Relaxed structures from a DFT study of these cases:
- an O vacancy near the interface of amorphous Al2O3 on amorphous InGaZn4O7
- an O vacancy with added 2 H near the interface of amorphous Al2O3 on amorphous InGaZn4O7

They can include metastable forms and reference structures, such as a clean host or a free molecule. Learned potentials proposed many of the starting structures, and made any amorphous part.

A periodic cell (Al52Ga11H2In11O154Zn44, charge +1, net moment 1 μB), relaxed in HSE06:
274
Lattice="11 0 0 0 11 0 0 0 25.5228" pbc="T T T"
Al 3.577 1.323 0.023
Zn 3.527 4.354 0.048
Zn 0.52 1.326 0.188
O 5.465 3.861 0.157
O 8.537 7.763 0.186
Al 10.643 4.582 0.324
Zn 2.268 6.906 0.265
Zn 10.495 7.896 0.447
Zn 5.049 8.633 0.355
Ga 6.61 0.482 0.477
O 6.97 9.717 0.578
In 7.522 5.83 0.659
O 3.15 8.799 0.748
Zn 8.589 2.267 1.394
O 2.927 5.587 1.425
O 5.94 7.21 1.415
O 3.913 1.838 1.682
O 10.401 1.53 1.842
O 7.712 3.923 2.031
O 6.827 1.345 2.087
O 10.789 4.466 2.119
O 0.776 7.605 2.133
In 7.704 8.447 2.124
In 5.654 3.152 2.239
Zn 4.401 6.506 2.352
Zn 1.284 5.721 2.548
O 8.495 6.541 2.537
Zn 2.314 8.869 2.566
Zn 10.695 10.875 2.818
Ga 3.035 0.931 3.044
O 9.497 9.345 2.998
O 1.659 10.652 3.062
Zn 0.305 2.785 3.154
O 4.772 4.813 3.267
In 8.908 4.768 3.562
Zn 10.483 7.723 3.624
O 3.72 7.886 3.606
O 6.943 9.594 3.666
Zn 6.333 0.575 3.8
O 2.135 2.42 3.782
O 4.4 10.938 3.777
O 5.367 2.438 4.371
O 1.849 5.466 4.446
Zn 5.184 8.994 4.374
In 3.323 3.885 4.619
Ga 8.636 10.004 4.637
O 10.193 3.372 4.722
Zn 5.679 5.707 4.722
O 10.297 0.132 4.825
O 0.867 8.394 4.945
O 9.841 6.265 4.951
O 7.461 4.909 5.138
Zn 2.533 7.302 5.072
Zn 1.099 10.364 5.196
O 7.696 0.461 5.368
O 6.301 7.364 5.371
Zn 4.365 0.636 5.621
Ga 8.065 6.788 5.727
In 0.278 4.9 5.796
O 8.873 8.593 5.833
Zn 9.515 1.624 5.859
O 2.515 0.37 6.116
In 6.304 3.246 6.095
O 4.582 4.647 6.064
O 5.047 9.777 6.2
O 1.746 3.669 6.711
In 10.746 8.16 6.734
O 3.288 7.735 6.799
Zn 6.633 10.796 6.892
Zn 1.545 1.717 6.989
O 8.167 2.602 6.989
O 5.454 1.494 7.051
Zn 5.333 8.057 7.064
H 8.515 3.489 7.26
H 8.234 6.647 7.328
Zn 3.003 9.689 7.316
O 0.575 6.316 7.408
O 0.948 9.652 7.441
O 10.723 1.543 7.608
Zn 4.742 5.191 7.943
O 6.317 4.097 8.161
Zn 2.375 6.892 8.24
O 9.138 4.591 8.385
Ga 2.084 3.874 8.539
O 5.684 6.81 8.456
O 6.921 9.792 8.482
Zn 4.286 1.21 8.579
Zn 7.465 5.647 8.651
Zn 0.174 10.906 8.658
Zn 7.006 2.453 8.826
Zn 10.075 2.915 8.797
O 2.62 2.151 8.884
In 8.547 8.651 8.948
O 3.948 10.334 8.907
Zn 10.486 5.748 9.026
O 3.186 5.196 9.102
O 0.575 4.024 9.575
O 9.631 10.272 9.736
O 5.742 1.458 9.935
O 2.45 7.773 9.898
O 8.634 2.21 10.072
Zn 5.828 10.292 10.087
O 7.736 7.11 10.16
O 1.285 0.024 10.27
Zn 5.691 7.338 10.315
O 10.602 7.029 10.414
In 2.961 9.667 10.653
Ga 8.661 0.463 10.82
In 2.202 1.751 11.002
Zn 3.567 5.158 11.204
Ga 1.236 7.305 11.159
O 4.893 8.878 11.203
Ga 5.397 2.44 11.434
Ga 8.38 3.493 11.438
O 6.613 3.87 11.391
Zn 10.891 10.059 11.421
O 7.238 10.575 11.426
O 3.737 3.227 11.494
Zn 0.486 4.437 11.521
O 9.57 4.829 11.721
Zn 9.004 7.054 11.663
O 3.573 0.366 11.813
O 5.057 6.207 11.87
O 9.918 0.559 12.133
O 1.817 5.783 12.105
O 1.283 8.885 12.076
O 0.813 2.682 12.248
O 9.441 8.731 12.622
Zn 6.469 5.311 12.809
Zn 4.786 7.895 12.943
O 8.449 2.525 13.033
Zn 7.785 9.666 13.038
O 5.633 1.64 13.178
Ga 10.26 2.014 13.225
Al 4.144 0.521 13.444
O 8.046 6.282 13.53
Zn 9.709 5.339 13.737
Zn 0.047 8.61 13.688
O 3.073 7.537 13.881
Zn 4.329 3.247 14.131
Al 2.066 6.076 14.056
O 6.404 8.369 14.082
Ga 7.067 2.375 14.232
Zn 1.633 2.663 14.203
O 0.246 6.679 14.191
O 3.227 1.632 14.336
O 2.757 4.419 14.258
O 4.259 9.971 14.343
O 10.493 3.749 14.374
O 6.209 4.077 14.357
O 0.228 1.26 14.517
O 7.228 10.693 14.636
Al 7.604 7.326 14.944
O 1.264 9.627 14.87
Al 2.886 8.911 14.961
Al 5.822 9.774 15.265
Al 0.383 10.981 15.621
O 7.791 1.886 15.85
O 9.091 7.812 15.809
Al 8.133 0.179 16.043
O 4.339 5.69 16.021
O 1.812 6.014 15.965
Al 0.176 6.727 16.029
O 9.716 10.412 15.986
Al 10.753 3.78 16.101
Al 5.899 4.795 16.077
O 4.614 3.243 16.183
Al 2.959 4.444 16.165
O 6.809 6.394 16.18
O 1.486 3.26 16.262
O 5.336 0.161 16.57
O 10.108 5.425 16.566
O 3.193 8.397 16.606
O 6.396 8.905 16.7
O 7.391 4.179 16.995
Al 9.731 8.945 16.983
O 0.895 0.538 17.121
Al 4.846 1.778 17.142
O 0.337 8.186 17.068
O 9.844 2.904 17.253
Al 3.517 6.494 17.423
Al 1.614 2.006 17.548
Al 7.954 2.565 17.57
Al 8.577 5.356 17.552
Al 6.421 7.452 17.783
Al 1.923 8.639 17.841
O 7.729 10.988 17.767
O 3.281 1.531 17.948
O 3.052 4.731 17.937
Al 6.073 10.238 17.996
O 6.168 2.347 18.235
O 5.034 6.535 18.43
O 7.789 6.598 18.54
O 2.417 7.185 18.634
O 9.474 9.413 18.675
O 2.216 10.019 18.849
O 1.089 2.948 18.933
O 8.797 1.893 19.091
Al 10.201 3.072 19.109
O 9.162 4.571 19.106
O 5.946 8.803 19.069
O 5.077 0.133 19.329
Al 8.932 0.129 19.254
Al 3.314 0.333 19.258
Al 2.497 4.19 19.495
Al 5.721 3.102 19.743
O 3.924 3.108 20.111
O 6.44 4.696 20.061
O 1.117 5.287 20.073
Al 5.175 5.93 20.085
O 0.712 8.399 20.149
Al 9.986 8.495 20.075
Al 8.162 5.62 20.151
O 10.651 0.238 20.267
Al 2.006 6.949 20.337
Al 1.162 10.134 20.423
O 9.3 6.994 20.469
O 3.553 5.572 20.637
Al 5.016 8.638 20.569
O 7.735 10.802 20.561
O 2.42 0.416 20.789
Al 6.087 0.344 20.875
O 10.521 3.019 20.943
O 3.288 8.323 20.976
O 5.878 2.067 21.162
O 5.829 7.157 21.195
Al 0.551 4.355 21.425
Al 10.72 1.416 21.669
O 9.492 9.178 21.65
O 5.267 9.982 21.654
Al 4.224 2.626 21.853
O 8.345 5.539 22.022
O 2.164 3.756 22.052
O 1.808 6.619 22.135
Al 8.991 7.288 22.191
Al 8.382 10.481 22.229
O 0.919 10.067 22.361
O 9.207 1.124 22.521
Al 3.256 5.327 22.511
Al 2.318 0.313 22.579
Al 2.947 8.061 22.737
O 3.927 1.141 22.773
O 4.682 4.075 22.821
O 1.036 1.609 22.935
O 6.806 0.318 22.981
O 10.76 4.8 22.965
O 7.604 7.916 23.023
Al 5.943 7.212 23.089
O 4.179 6.822 23.167
Al 8.921 4.58 23.341
O 10.4 7.48 23.268
O 7.524 3.376 23.404
Al 10.583 9.295 23.369
Al 5.034 10.554 23.376
Al 7.866 1.655 23.535
O 3.225 9.837 23.48
Al 0.775 6.347 23.641
Al 1.603 3.257 23.77
O 8.932 9.94 23.891
Al 6.007 4.207 24.004
O 2.252 5.09 24.096
O 5.726 8.866 24.082
O 6.494 5.87 24.223
O 1.889 7.866 24.189
Al 7.676 8.879 24.558
O 2.963 2.714 24.761
Al 2.075 9.555 24.988
O 5.01 0.394 25.073
O 0.351 3.155 25.102
O 9.037 4.752 25.118
O 0.259 9.524 25.08
O 7.982 1.453 25.256
O 0.323 6.145 25.425
O 2.135 0.296 25.509

A periodic cell (Al52Ga11H2In11O154Zn44), relaxed in HSE06:
274
Lattice="11 0 0 0 11 0 0 0 25.5228" pbc="T T T"
Al 3.562 1.319 0.018
Zn 3.5 4.357 0.075
Zn 0.51 1.335 0.198
O 5.446 3.874 0.163
O 8.519 7.743 0.183
Al 10.62 4.587 0.326
Zn 2.228 6.915 0.287
Zn 5.014 8.617 0.346
Ga 6.59 0.46 0.474
Zn 10.469 7.907 0.527
O 6.945 9.697 0.561
In 7.472 5.804 0.666
O 3.113 8.797 0.749
Zn 8.578 2.232 1.392
O 2.877 5.587 1.436
O 5.877 7.196 1.394
O 3.901 1.813 1.678
O 10.394 1.523 1.835
O 7.694 3.877 2.014
O 6.809 1.325 2.075
O 10.762 4.456 2.117
In 7.676 8.421 2.116
O 0.717 7.61 2.194
In 5.633 3.129 2.253
Zn 4.36 6.492 2.371
O 8.367 6.492 2.531
Zn 1.234 5.734 2.585
Zn 2.284 8.858 2.583
Zn 10.713 10.864 2.82
O 9.481 9.363 2.91
O 1.655 10.644 3.04
Ga 3.025 0.913 3.059
Zn 0.3 2.768 3.16
O 4.721 4.778 3.26
In 8.905 4.722 3.531
O 3.675 7.874 3.617
O 6.909 9.596 3.623
Zn 6.325 0.558 3.79
O 2.133 2.421 3.761
Zn 10.447 7.788 3.764
O 4.396 10.916 3.766
O 5.369 2.404 4.377
Zn 5.16 8.986 4.362
O 1.833 5.459 4.458
Ga 8.615 10 4.571
O 10.198 3.319 4.727
In 3.282 3.879 4.66
Zn 5.652 5.673 4.698
O 10.294 0.107 4.815
O 9.834 6.152 4.877
O 7.426 4.86 5.073
Zn 2.484 7.304 5.106
O 0.824 8.374 5.066
O 6.264 7.346 5.301
Zn 1.064 10.338 5.316
O 7.696 0.439 5.351
O 8.932 8.473 5.539
Zn 4.405 0.662 5.603
Ga 8.056 6.766 5.622
Zn 9.534 1.613 5.845
In 0.258 4.892 5.812
O 2.555 0.416 6.067
In 6.325 3.241 6.088
O 4.587 4.622 6.075
O 5.067 9.775 6.202
O 1.772 3.661 6.693
O 3.318 7.734 6.796
In 10.679 8.207 6.924
Zn 6.654 10.786 6.905
Zn 1.57 1.708 6.993
O 8.189 2.588 6.987
Zn 5.341 8.011 7.009
O 5.491 1.495 7.055
H 8.546 3.475 7.246
H 8.126 6.559 7.195
Zn 3.072 9.711 7.293
O 0.643 6.29 7.407
O 1.037 9.729 7.417
O 10.748 1.548 7.608
Zn 4.779 5.187 7.952
O 6.36 4.105 8.159
Zn 2.406 6.901 8.24
O 9.192 4.601 8.345
O 5.697 6.821 8.446
Ga 2.105 3.889 8.521
O 7.03 9.851 8.51
Zn 4.316 1.224 8.576
Zn 7.513 5.674 8.61
Zn 0.202 10.912 8.67
Zn 7.038 2.45 8.816
Zn 10.102 2.924 8.795
In 8.688 8.658 8.824
O 2.659 2.173 8.889
O 4.007 10.346 8.899
Zn 10.527 5.771 9.001
O 3.217 5.196 9.11
O 0.61 4.011 9.579
O 9.686 10.298 9.792
O 5.767 1.476 9.932
O 2.481 7.796 9.899
O 8.663 2.219 10.078
O 7.789 7.14 10.11
Zn 5.903 10.298 10.077
O 1.337 0.048 10.276
Zn 5.769 7.368 10.297
O 10.676 6.942 10.482
In 3.013 9.693 10.633
Ga 8.695 0.468 10.838
In 2.228 1.785 11.003
Zn 3.609 5.168 11.188
Ga 1.296 7.316 11.182
O 4.938 8.895 11.198
Ga 5.42 2.431 11.44
Ga 8.394 3.488 11.444
O 6.628 3.865 11.409
Zn 10.944 10.098 11.424
O 3.77 3.241 11.537
Zn 0.501 4.474 11.507
O 7.242 10.651 11.477
Zn 9.03 7.092 11.617
O 9.581 4.817 11.734
O 3.602 0.39 11.815
O 5.093 6.225 11.854
O 1.869 5.788 12.126
O 1.31 8.902 12.089
O 9.945 0.569 12.169
O 0.835 2.711 12.258
O 9.441 8.725 12.644
Zn 6.492 5.32 12.802
Zn 4.804 7.902 12.925
Zn 7.8 9.682 13.042
O 8.462 2.533 13.05
O 5.642 1.651 13.199
Ga 10.278 2.039 13.234
Al 4.155 0.533 13.451
O 8.052 6.285 13.541
Zn 9.723 5.358 13.717
Zn 0.058 8.614 13.68
O 3.097 7.545 13.89
Zn 4.335 3.256 14.105
Al 2.092 6.083 14.06
O 6.405 8.373 14.089
Ga 7.077 2.39 14.238
Zn 1.646 2.678 14.203
O 0.272 6.686 14.206
O 3.233 1.637 14.348
O 2.768 4.424 14.28
O 4.264 9.983 14.347
O 10.502 3.773 14.382
O 6.213 4.088 14.362
O 0.232 1.292 14.545
O 7.234 10.689 14.651
Al 7.608 7.329 14.942
O 1.27 9.639 14.871
Al 2.893 8.924 14.96
Al 5.825 9.773 15.266
Al 0.388 10.992 15.623
O 9.08 7.824 15.822
O 7.789 1.89 15.861
O 4.348 5.693 16.032
O 1.84 6.03 15.989
Al 0.199 6.729 16.039
O 9.722 10.425 15.995
Al 8.135 0.185 16.05
Al 10.758 3.789 16.106
Al 5.905 4.801 16.073
O 4.612 3.247 16.183
Al 2.979 4.433 16.174
O 6.818 6.399 16.188
O 1.49 3.269 16.274
O 5.332 0.167 16.576
O 10.12 5.438 16.584
O 3.191 8.413 16.609
O 6.372 8.906 16.709
O 7.392 4.185 16.995
Al 9.733 8.953 16.983
O 0.902 0.535 17.13
Al 4.841 1.782 17.142
O 0.339 8.196 17.068
O 9.846 2.911 17.256
Al 3.496 6.496 17.415
Al 8.571 5.373 17.547
Al 1.612 2.01 17.552
Al 7.953 2.576 17.574
Al 6.407 7.455 17.786
Al 1.923 8.651 17.842
O 7.723 10.981 17.771
O 3.055 4.728 17.948
O 3.278 1.536 17.955
Al 6.063 10.241 18
O 6.164 2.352 18.237
O 5.015 6.549 18.434
O 7.773 6.6 18.549
O 2.401 7.189 18.633
O 9.473 9.414 18.677
O 1.084 2.946 18.94
O 2.212 10.022 18.862
O 8.794 1.892 19.087
Al 10.196 3.076 19.109
O 9.147 4.571 19.103
O 5.94 8.809 19.078
O 5.069 0.139 19.337
Al 8.923 0.128 19.255
Al 3.307 0.341 19.269
Al 2.487 4.191 19.504
Al 5.706 3.099 19.745
O 3.91 3.1 20.117
O 6.422 4.694 20.058
O 1.099 5.288 20.07
Al 8.147 5.618 20.149
Al 5.156 5.929 20.082
Al 9.976 8.492 20.077
O 0.702 8.402 20.157
O 10.641 0.24 20.272
Al 1.991 6.949 20.337
Al 1.149 10.137 20.433
O 9.296 6.986 20.467
O 3.536 5.566 20.636
Al 5.002 8.634 20.569
O 7.726 10.804 20.561
O 2.406 0.416 20.801
Al 6.08 0.342 20.888
O 10.506 3.023 20.943
O 3.275 8.315 20.977
O 5.868 2.068 21.166
O 5.812 7.152 21.194
Al 0.532 4.363 21.43
O 9.473 9.174 21.645
Al 10.706 1.421 21.673
O 5.248 9.979 21.651
Al 4.213 2.62 21.857
O 8.326 5.537 22.016
O 2.143 3.761 22.052
O 1.79 6.613 22.135
Al 8.976 7.287 22.188
Al 8.372 10.477 22.229
O 0.895 10.071 22.374
O 9.191 1.124 22.52
Al 3.235 5.323 22.515
Al 2.298 0.314 22.594
Al 2.933 8.053 22.739
O 3.91 1.138 22.778
O 4.661 4.07 22.82
O 1.021 1.617 22.934
O 6.79 0.314 22.966
O 10.736 4.805 22.966
O 7.587 7.912 23.018
Al 5.926 7.207 23.086
O 4.162 6.812 23.163
Al 8.895 4.585 23.346
O 10.385 7.477 23.258
O 7.5 3.373 23.402
Al 10.567 9.285 23.387
Al 5.014 10.539 23.376
Al 7.846 1.653 23.53
O 3.208 9.827 23.473
Al 0.755 6.35 23.65
Al 1.589 3.263 23.776
O 8.915 9.932 23.89
Al 5.982 4.203 24.006
O 2.229 5.089 24.098
O 5.7 8.855 24.071
O 6.481 5.862 24.21
O 1.873 7.86 24.187
Al 7.666 8.863 24.562
O 2.954 2.72 24.765
Al 2.05 9.549 24.987
O 4.992 0.384 25.063
O 0.337 3.163 25.102
O 9.014 4.751 25.117
O 0.239 9.506 25.094
O 7.96 1.435 25.246
O 0.297 6.156 25.435
O 2.114 0.301 25.461
